Relaxed structures from a DFT study of Mn on Ga's site at the threading edge (a-type) dislocation in GaN (P63mc)

They can include metastable forms and reference structures, such as a clean host or a free molecule. Learned potentials proposed many of the starting structures, and made any amorphous part.

The defect in the dipole's cell (Ga339MnN340, net moment 4 μB), relaxed in r2SCAN:
680
Lattice="27.1054 0 -0.0001 1.511 27.6512 -0.0001 0 0 10.3674" pbc="T T T"
Ga 16.188 1.614 0
Ga 19.52 1.556 -0.001
Ga 22.861 1.605 -0.001
Ga 12.82 1.768 0
Ga 26.249 1.754 0
Ga 2.556 1.934 0
Ga 9.428 1.945 0
Ga 4.123 4.734 0.001
Ga 7.867 4.753 0.001
Ga 17.972 9.804 0.002
Ga 21.074 9.769 0.001
Ga 24.167 9.848 0.001
Ga 14.909 9.945 0.002
Ga 27.196 10.044 0
Ga 11.895 10.134 0.001
Ga 19.517 12.537 0.002
Ga 22.58 12.559 0.001
Ga 16.496 12.694 0.002
Ga 13.501 12.9 0.001
Ga 10.527 13.128 0.001
Ga 7.514 13.29 0
Ga 18.055 15.42 0.001
Ga 15.082 15.668 0.003
Ga 12.082 15.867 0.004
Ga 2.892 15.977 0.001
Ga 9.047 16.018 0.003
Ga 5.968 16.059 0.002
Ga 16.741 18.419 0.008
Ga 25.318 18.479 0.001
Ga 13.707 18.608 0.005
Ga 1.263 18.687 0.001
Ga 10.627 18.749 0.004
Ga 4.374 18.798 0.002
Ga 7.507 18.818 0.003
Ga 18.881 21.108 0.008
Ga 23.183 21.134 0.004
Ga 15.59 21.288 0.002
Ga 12.347 21.448 0.002
Ga 9.121 21.542 0.001
Ga 5.891 21.558 0
Ga 21.036 23.708 0.004
Ga 17.535 23.894 0.005
Ga 24.536 23.916 0.009
Ga 14.15 24.075 0.001
Ga 27.943 24.101 0
Ga 4.195 24.242 -0.001
Ga 10.812 24.226 0
Ga 7.507 24.283 0
Ga 19.347 26.497 0
Ga 22.72 26.5 0
Ga 15.944 26.66 0.003
Ga 26.138 26.667 0.002
Ga 2.441 26.841 0.001
Ga 12.556 26.837 0.001
Ga 5.835 26.992 -0.001
Ga 9.177 26.99 -0.001
N 17.974 9.81 1.947
N 21.077 9.772 1.945
N 24.172 9.853 1.944
N 14.905 9.957 1.949
N 11.877 10.149 1.946
N 27.212 10.053 1.943
N 3.035 10.379 1.924
N 8.943 10.422 1.925
N 5.988 10.653 1.901
N 19.521 12.545 1.937
N 22.574 12.568 1.935
N 16.503 12.707 1.943
N 25.583 12.77 1.938
N 13.509 12.921 1.946
N 1.435 13.071 1.937
N 10.533 13.14 1.94
N 4.437 13.297 1.93
N 7.526 13.318 1.931
N 21.028 15.255 1.918
N 18.052 15.432 1.934
N 24.023 15.454 1.929
N 15.087 15.691 1.947
N 26.969 15.787 1.939
N 12.09 15.885 1.945
N 2.883 15.994 1.939
N 9.058 16.036 1.942
N 5.969 16.073 1.941
N 19.595 18.106 1.913
N 22.449 18.051 1.877
N 16.708 18.445 1.944
N 25.345 18.501 1.939
N 13.694 18.625 1.948
N 1.275 18.699 1.942
N 4.379 18.804 1.946
N 7.51 18.823 1.947
N 10.627 18.76 1.948
N 23.434 21.238 1.891
N 26.567 21.348 1.946
N 19.519 1.535 1.964
N 16.191 1.589 1.966
N 22.858 1.578 1.965
N 12.819 1.744 1.965
N 26.253 1.729 1.964
N 2.562 1.909 1.967
N 9.423 1.924 1.968
N 5.996 2.086 1.974
N 17.879 4.279 1.96
N 21.164 4.264 1.96
N 24.474 4.335 1.961
N 14.584 4.372 1.962
N 0.733 4.495 1.963
N 11.242 4.535 1.965
N 4.17 4.707 1.972
N 7.819 4.726 1.973
N 19.523 7.007 1.954
N 22.734 7.028 1.954
N 16.32 7.073 1.955
N 25.957 7.142 1.954
N 13.119 7.214 1.956
N 2.095 7.361 1.952
N 9.892 7.415 1.954
N 5.212 7.798 1.952
N 6.781 7.809 1.952
N 18.71 21.123 1.952
N 15.535 21.295 1.954
N 12.333 21.446 1.955
N 2.671 21.484 1.952
N 9.12 21.537 1.955
N 5.898 21.551 1.954
N 21.029 23.656 1.983
N 17.529 23.872 1.972
N 24.559 23.923 1.971
N 14.146 24.057 1.963
N 27.953 24.083 1.96
N 4.197 24.222 1.96
N 10.813 24.208 1.962
N 7.509 24.267 1.961
N 19.349 26.466 1.971
N 22.713 26.47 1.971
N 15.945 26.632 1.967
N 26.144 26.645 1.966
N 2.443 26.814 1.964
N 12.558 26.811 1.965
N 5.832 26.966 1.966
N 9.182 26.966 1.967
Ga 20.022 19.877 2.536
Ga 17.849 0.677 2.592
Ga 21.192 0.679 2.592
Ga 14.473 0.824 2.593
Ga 24.588 0.829 2.593
Ga 0.889 1 2.594
Ga 11.086 1.002 2.594
Ga 4.309 1.169 2.591
Ga 7.682 1.171 2.591
Ga 16.215 3.439 2.592
Ga 19.519 3.383 2.592
Ga 22.831 3.424 2.592
Ga 12.88 3.587 2.593
Ga 26.188 3.566 2.592
Ga 2.485 3.75 2.597
Ga 9.499 3.768 2.596
Ga 5.996 3.966 2.597
Ga 17.906 6.122 2.593
Ga 21.135 6.106 2.592
Ga 14.683 6.216 2.592
Ga 24.375 6.176 2.592
Ga 0.531 6.332 2.591
Ga 11.448 6.378 2.591
Ga 3.82 6.532 2.592
Ga 8.175 6.554 2.594
Ga 19.518 8.844 2.595
Ga 16.398 8.914 2.596
Ga 22.651 8.865 2.594
Ga 25.76 8.978 2.595
Ga 13.322 9.059 2.596
Ga 1.702 9.187 2.596
Ga 10.291 9.248 2.597
Ga 4.611 9.556 2.59
Ga 7.378 9.572 2.59
Ga 17.974 11.64 2.596
Ga 21.056 11.6 2.593
Ga 24.134 11.683 2.593
Ga 14.944 11.801 2.595
Ga 27.154 11.894 2.592
Ga 11.946 12.001 2.594
Ga 3.007 12.201 2.591
Ga 8.973 12.244 2.592
Ga 5.987 12.41 2.592
Ga 19.503 14.357 2.593
Ga 22.575 14.382 2.589
Ga 16.5 14.541 2.593
Ga 25.585 14.6 2.59
Ga 13.526 14.769 2.593
Ga 1.435 14.903 2.591
Ga 10.53 14.973 2.593
Ga 4.444 15.102 2.594
Ga 7.506 15.123 2.594
Ga 21.032 17.041 2.579
Ga 18.065 17.249 2.589
Ga 24 17.271 2.576
Ga 15.14 17.537 2.595
Ga 26.924 17.625 2.59
Ga 12.121 17.723 2.594
Ga 2.854 17.817 2.592
Ga 5.95 17.894 2.593
Ga 9.054 17.859 2.594
Ga 17.039 20.262 2.587
Ga 25.059 20.335 2.57
Ga 13.883 20.455 2.588
Ga 28.211 20.522 2.586
Ga 4.303 20.631 2.589
Ga 10.702 20.59 2.59
Ga 7.506 20.652 2.59
Ga 19.185 22.918 2.599
Ga 22.896 22.945 2.591
Ga 15.775 23.119 2.59
Ga 26.308 23.166 2.583
Ga 2.558 23.313 2.587
Ga 12.44 23.278 2.589
Ga 5.864 23.384 2.589
Ga 9.147 23.371 2.59
Ga 21.032 25.556 2.59
Ga 17.605 25.714 2.591
Ga 24.474 25.745 2.593
Ga 14.21 25.893 2.592
Ga 27.885 25.914 2.591
Ga 4.167 26.062 2.591
Ga 7.507 26.11 2.59
Ga 10.84 26.05 2.591
Mn 22.384 19.829 2.694
N 17.91 6.127 4.546
N 21.128 6.113 4.546
N 14.708 6.216 4.545
N 24.35 6.181 4.544
N 0.45 6.323 4.541
N 11.533 6.364 4.542
N 3.563 6.49 4.521
N 8.437 6.511 4.523
N 19.515 8.84 4.539
N 16.4 8.904 4.539
N 22.644 8.86 4.538
N 13.339 9.043 4.538
N 25.743 8.967 4.536
N 1.664 9.167 4.532
N 10.332 9.225 4.534
N 4.539 9.54 4.502
N 7.453 9.557 4.503
N 17.965 11.627 4.534
N 21.055 11.59 4.532
N 24.141 11.67 4.531
N 14.936 11.783 4.537
N 27.159 11.881 4.532
N 11.942 11.98 4.537
N 3.003 12.195 4.523
N 8.979 12.237 4.525
N 5.989 12.374 4.512
N 19.494 14.341 4.524
N 22.586 14.365 4.52
N 16.49 14.525 4.532
N 25.589 14.595 4.528
N 13.517 14.749 4.538
N 1.441 14.892 4.53
N 10.523 14.961 4.535
N 4.451 15.086 4.528
N 7.499 15.106 4.529
N 21.026 17.005 4.498
N 18.075 17.24 4.516
N 23.978 17.287 4.511
N 15.149 17.52 4.54
N 26.912 17.614 4.532
N 12.122 17.711 4.541
N 2.85 17.809 4.536
N 5.946 17.888 4.537
N 9.05 17.851 4.539
N 20.22 19.859 4.539
N 17.137 20.253 4.545
N 24.918 20.313 4.538
N 13.912 20.453 4.548
N 28.169 20.523 4.544
N 4.29 20.636 4.545
N 10.707 20.591 4.547
N 7.503 20.657 4.546
N 17.845 0.701 4.559
N 21.195 0.703 4.559
N 14.472 0.85 4.557
N 24.586 0.856 4.557
N 0.888 1.03 4.558
N 11.086 1.026 4.558
N 4.314 1.203 4.562
N 7.677 1.202 4.562
N 19.518 3.399 4.553
N 22.829 3.444 4.553
N 16.216 3.455 4.553
N 12.888 3.602 4.554
N 26.179 3.586 4.553
N 2.472 3.765 4.561
N 9.512 3.779 4.561
N 5.997 4.026 4.574
N 21.781 19.874 4.645
N 19.211 22.94 4.571
N 22.854 22.974 4.567
N 15.788 23.13 4.559
N 26.293 23.175 4.554
N 2.552 23.331 4.552
N 12.443 23.293 4.554
N 5.862 23.401 4.551
N 9.147 23.386 4.552
N 21.03 25.586 4.567
N 17.606 25.74 4.559
N 24.467 25.765 4.56
N 14.21 25.918 4.557
N 27.882 25.941 4.556
N 4.17 26.09 4.556
N 7.506 26.132 4.556
N 10.835 26.076 4.557
Ga 4.885 7.716 5.086
Ga 7.111 7.731 5.087
Ga 16.188 1.614 5.183
Ga 19.52 1.556 5.183
Ga 22.86 1.605 5.183
Ga 12.82 1.768 5.184
Ga 26.249 1.755 5.184
Ga 2.556 1.934 5.183
Ga 9.427 1.945 5.183
Ga 5.996 2.12 5.181
Ga 17.88 4.293 5.182
Ga 21.162 4.281 5.182
Ga 14.59 4.386 5.18
Ga 24.467 4.354 5.18
Ga 0.713 4.509 5.178
Ga 11.262 4.545 5.178
Ga 4.123 4.735 5.184
Ga 7.867 4.753 5.185
Ga 19.521 7.012 5.183
Ga 22.72 7.034 5.182
Ga 16.332 7.075 5.182
Ga 25.912 7.145 5.18
Ga 13.165 7.211 5.179
Ga 1.947 7.353 5.179
Ga 10.042 7.402 5.18
Ga 17.972 9.804 5.186
Ga 21.074 9.769 5.185
Ga 24.166 9.848 5.185
Ga 14.909 9.945 5.185
Ga 27.196 10.045 5.184
Ga 11.895 10.133 5.185
Ga 3.013 10.378 5.179
Ga 8.968 10.419 5.18
Ga 5.99 10.577 5.168
Ga 19.517 12.536 5.187
Ga 22.579 12.56 5.186
Ga 16.495 12.693 5.186
Ga 25.588 12.764 5.183
Ga 13.501 12.9 5.185
Ga 1.443 13.06 5.182
Ga 10.527 13.128 5.185
Ga 4.451 13.269 5.182
Ga 7.514 13.29 5.183
Ga 21.034 15.246 5.185
Ga 18.05 15.418 5.186
Ga 24.016 15.463 5.18
Ga 15.08 15.667 5.186
Ga 26.976 15.771 5.182
Ga 12.081 15.867 5.187
Ga 2.892 15.977 5.185
Ga 9.046 16.018 5.187
Ga 5.967 16.059 5.185
Ga 19.635 18.084 5.186
Ga 22.402 18.097 5.202
Ga 16.733 18.42 5.192
Ga 25.314 18.482 5.18
Ga 13.704 18.609 5.189
Ga 1.261 18.687 5.185
Ga 10.626 18.749 5.188
Ga 4.372 18.798 5.185
Ga 7.506 18.818 5.186
Ga 18.836 21.116 5.192
Ga 23.192 21.155 5.196
Ga 15.58 21.288 5.184
Ga 26.489 21.337 5.18
Ga 12.344 21.448 5.184
Ga 2.648 21.49 5.182
Ga 9.12 21.542 5.184
Ga 5.89 21.558 5.183
Ga 21.031 23.708 5.194
Ga 17.531 23.899 5.192
Ga 24.542 23.923 5.187
Ga 14.148 24.077 5.186
Ga 27.944 24.102 5.183
Ga 4.195 24.242 5.183
Ga 10.811 24.226 5.184
Ga 7.507 24.283 5.183
Ga 19.346 26.497 5.184
Ga 22.719 26.5 5.184
Ga 15.943 26.661 5.186
Ga 26.14 26.67 5.186
Ga 2.442 26.842 5.184
Ga 12.556 26.837 5.185
Ga 5.835 26.992 5.183
Ga 9.177 26.99 5.183
N 19.52 1.534 7.148
N 16.191 1.59 7.149
N 22.858 1.576 7.149
N 12.818 1.746 7.149
N 26.252 1.727 7.148
N 17.88 4.279 7.144
N 21.165 4.264 7.143
N 24.474 4.335 7.144
N 14.584 4.372 7.145
N 0.733 4.495 7.147
N 11.242 4.536 7.148
N 19.523 7.008 7.138
N 22.734 7.029 7.137
N 16.321 7.074 7.139
N 25.957 7.143 7.138
N 13.119 7.214 7.14
N 2.094 7.361 7.136
N 9.892 7.415 7.138
N 5.212 7.798 7.135
N 6.781 7.809 7.136
N 17.975 9.813 7.131
N 21.077 9.775 7.129
N 24.171 9.856 7.128
N 14.905 9.956 7.132
N 11.877 10.148 7.13
N 27.212 10.053 7.126
N 3.035 10.379 7.108
N 8.943 10.422 7.109
N 5.988 10.653 7.085
N 19.524 12.555 7.121
N 22.573 12.576 7.119
N 16.502 12.706 7.127
N 25.582 12.773 7.122
N 13.509 12.919 7.13
N 1.435 13.07 7.12
N 10.533 13.14 7.123
N 4.437 13.297 7.114
N 7.526 13.318 7.115
N 21.035 15.283 7.103
N 18.047 15.429 7.118
N 24.021 15.466 7.111
N 15.084 15.688 7.13
N 26.971 15.785 7.123
N 12.088 15.884 7.129
N 2.884 15.994 7.123
N 9.058 16.035 7.126
N 5.969 16.072 7.124
N 19.573 18.108 7.094
N 22.486 18.114 7.107
N 16.696 18.444 7.13
N 25.358 18.499 7.116
N 13.687 18.624 7.132
N 1.281 18.698 7.126
N 4.38 18.804 7.129
N 7.51 18.823 7.131
N 10.624 18.76 7.132
N 18.59 21.157 7.12
N 23.462 21.18 7.12
N 15.498 21.3 7.136
N 26.574 21.344 7.13
N 12.32 21.448 7.138
N 2.675 21.484 7.135
N 9.116 21.537 7.138
N 5.898 21.551 7.137
N 14.14 24.062 7.147
N 27.953 24.082 7.144
N 4.197 24.223 7.144
N 10.811 24.21 7.145
N 7.508 24.268 7.145
N 26.141 26.639 7.15
N 2.443 26.814 7.148
N 12.556 26.813 7.149
N 2.561 1.909 7.151
N 9.423 1.924 7.152
N 5.996 2.086 7.158
N 4.169 4.707 7.156
N 7.818 4.727 7.157
N 21.027 23.645 7.167
N 17.517 23.887 7.156
N 24.556 23.905 7.151
N 19.349 26.465 7.155
N 22.713 26.465 7.155
N 15.942 26.637 7.151
N 5.832 26.966 7.15
N 9.181 26.966 7.151
Ga 19.916 19.933 7.68
Ga 22.143 19.944 7.673
Ga 17.85 0.677 7.776
Ga 21.192 0.675 7.776
Ga 14.472 0.827 7.777
Ga 24.586 0.825 7.777
Ga 0.889 1 7.777
Ga 11.085 1.003 7.778
Ga 4.309 1.17 7.775
Ga 7.681 1.171 7.775
Ga 16.216 3.439 7.776
Ga 19.52 3.382 7.776
Ga 22.831 3.423 7.776
Ga 12.88 3.588 7.776
Ga 26.187 3.565 7.776
Ga 2.485 3.75 7.78
Ga 9.499 3.769 7.78
Ga 5.996 3.966 7.781
Ga 17.907 6.122 7.777
Ga 21.135 6.106 7.776
Ga 14.684 6.217 7.776
Ga 24.375 6.176 7.775
Ga 0.531 6.332 7.774
Ga 11.448 6.378 7.775
Ga 3.82 6.532 7.776
Ga 8.175 6.554 7.777
Ga 19.518 8.846 7.779
Ga 16.399 8.915 7.78
Ga 22.65 8.866 7.778
Ga 25.759 8.979 7.779
Ga 13.322 9.059 7.78
Ga 1.702 9.187 7.78
Ga 10.291 9.248 7.781
Ga 4.611 9.555 7.773
Ga 7.378 9.572 7.773
Ga 17.977 11.645 7.779
Ga 21.057 11.603 7.777
Ga 24.132 11.687 7.777
Ga 14.944 11.8 7.779
Ga 27.153 11.896 7.775
Ga 11.945 12 7.777
Ga 3.007 12.2 7.775
Ga 8.972 12.243 7.776
Ga 5.987 12.409 7.775
Ga 19.509 14.37 7.775
Ga 22.575 14.392 7.773
Ga 16.498 14.538 7.778
Ga 25.582 14.604 7.772
Ga 13.524 14.768 7.777
Ga 1.436 14.901 7.775
Ga 10.529 14.972 7.777
Ga 4.445 15.101 7.777
Ga 7.506 15.123 7.778
Ga 21.032 17.079 7.76
Ga 18.058 17.246 7.775
Ga 24.018 17.282 7.771
Ga 15.132 17.534 7.778
Ga 26.932 17.622 7.773
Ga 12.117 17.721 7.778
Ga 2.857 17.816 7.776
Ga 5.95 17.894 7.777
Ga 9.052 17.859 7.777
Ga 16.989 20.266 7.781
Ga 25.077 20.314 7.773
Ga 13.864 20.456 7.773
Ga 28.216 20.521 7.77
Ga 4.304 20.631 7.773
Ga 10.695 20.59 7.774
Ga 7.504 20.652 7.774
Ga 19.165 22.915 7.78
Ga 22.904 22.937 7.779
Ga 15.767 23.121 7.771
Ga 26.312 23.159 7.769
Ga 2.559 23.312 7.771
Ga 12.437 23.279 7.773
Ga 5.864 23.384 7.773
Ga 9.146 23.372 7.774
Ga 21.031 25.55 7.774
Ga 17.601 25.721 7.777
Ga 24.472 25.734 7.777
Ga 14.208 25.896 7.776
Ga 27.884 25.912 7.775
Ga 4.167 26.062 7.774
Ga 7.507 26.11 7.774
Ga 10.839 26.051 7.775
N 17.845 0.701 9.743
N 21.196 0.703 9.742
N 14.472 0.849 9.741
N 24.585 0.854 9.74
N 0.888 1.029 9.741
N 11.086 1.026 9.742
N 4.314 1.203 9.746
N 7.677 1.202 9.746
N 19.519 3.398 9.737
N 22.829 3.444 9.736
N 16.216 3.455 9.737
N 12.888 3.602 9.738
N 26.179 3.585 9.737
N 2.472 3.765 9.744
N 9.513 3.779 9.745
N 17.91 6.127 9.73
N 21.128 6.113 9.729
N 14.708 6.216 9.729
N 24.35 6.181 9.728
N 0.45 6.323 9.724
N 11.533 6.364 9.726
N 3.563 6.49 9.705
N 8.438 6.511 9.706
N 19.515 8.84 9.723
N 16.4 8.905 9.723
N 22.644 8.86 9.721
N 13.34 9.043 9.722
N 25.743 8.967 9.719
N 1.664 9.167 9.715
N 10.333 9.225 9.718
N 4.539 9.54 9.685
N 7.454 9.557 9.686
N 17.965 11.627 9.717
N 21.056 11.589 9.716
N 24.142 11.669 9.715
N 14.937 11.783 9.721
N 27.159 11.88 9.716
N 11.942 11.98 9.721
N 3.004 12.194 9.707
N 8.979 12.237 9.709
N 5.989 12.374 9.696
N 19.496 14.341 9.706
N 22.588 14.363 9.704
N 16.493 14.527 9.717
N 25.591 14.593 9.71
N 13.518 14.749 9.722
N 1.443 14.891 9.714
N 10.524 14.961 9.719
N 4.452 15.085 9.712
N 7.5 15.106 9.713
N 21.031 17 9.669
N 18.086 17.243 9.704
N 23.993 17.279 9.696
N 15.154 17.521 9.724
N 26.916 17.612 9.716
N 12.124 17.711 9.725
N 2.852 17.809 9.72
N 5.948 17.888 9.721
N 9.051 17.851 9.723
N 20.254 19.85 9.729
N 21.817 19.858 9.714
N 17.151 20.255 9.741
N 24.927 20.302 9.726
N 13.916 20.453 9.735
N 28.171 20.524 9.729
N 4.291 20.636 9.729
N 10.709 20.591 9.732
N 7.504 20.657 9.73
N 22.849 22.969 9.741
N 15.79 23.13 9.742
N 26.291 23.173 9.738
N 2.552 23.331 9.735
N 12.444 23.293 9.738
N 5.862 23.401 9.735
N 9.147 23.386 9.736
N 17.607 25.739 9.746
N 24.466 25.759 9.743
N 14.211 25.917 9.741
N 27.881 25.94 9.74
N 4.17 26.09 9.74
N 7.506 26.132 9.739
N 10.836 26.075 9.741
N 5.997 4.025 9.757
N 19.214 22.937 9.752
N 21.031 25.587 9.75
Ga 4.885 7.716 10.27
Ga 7.111 7.731 10.271
Ga 5.996 2.119 10.364
Ga 17.88 4.293 10.366
Ga 21.162 4.28 10.366
Ga 14.59 4.386 10.364
Ga 24.467 4.353 10.364
Ga 0.713 4.509 10.362
Ga 11.262 4.545 10.362
Ga 19.521 7.012 10.366
Ga 22.721 7.034 10.365
Ga 16.332 7.075 10.366
Ga 25.912 7.145 10.363
Ga 13.165 7.211 10.363
Ga 1.947 7.352 10.363
Ga 10.042 7.402 10.364
Ga 3.013 10.377 10.363
Ga 8.969 10.419 10.364
Ga 5.99 10.577 10.351
Ga 25.589 12.763 10.366
Ga 1.443 13.06 10.365
Ga 4.451 13.269 10.366
Ga 21.037 15.247 10.366
Ga 24.018 15.461 10.365
Ga 26.976 15.77 10.365
Ga 19.655 18.089 10.363
Ga 22.411 18.1 10.355
Ga 26.486 21.334 10.361
Ga 2.648 21.49 10.366
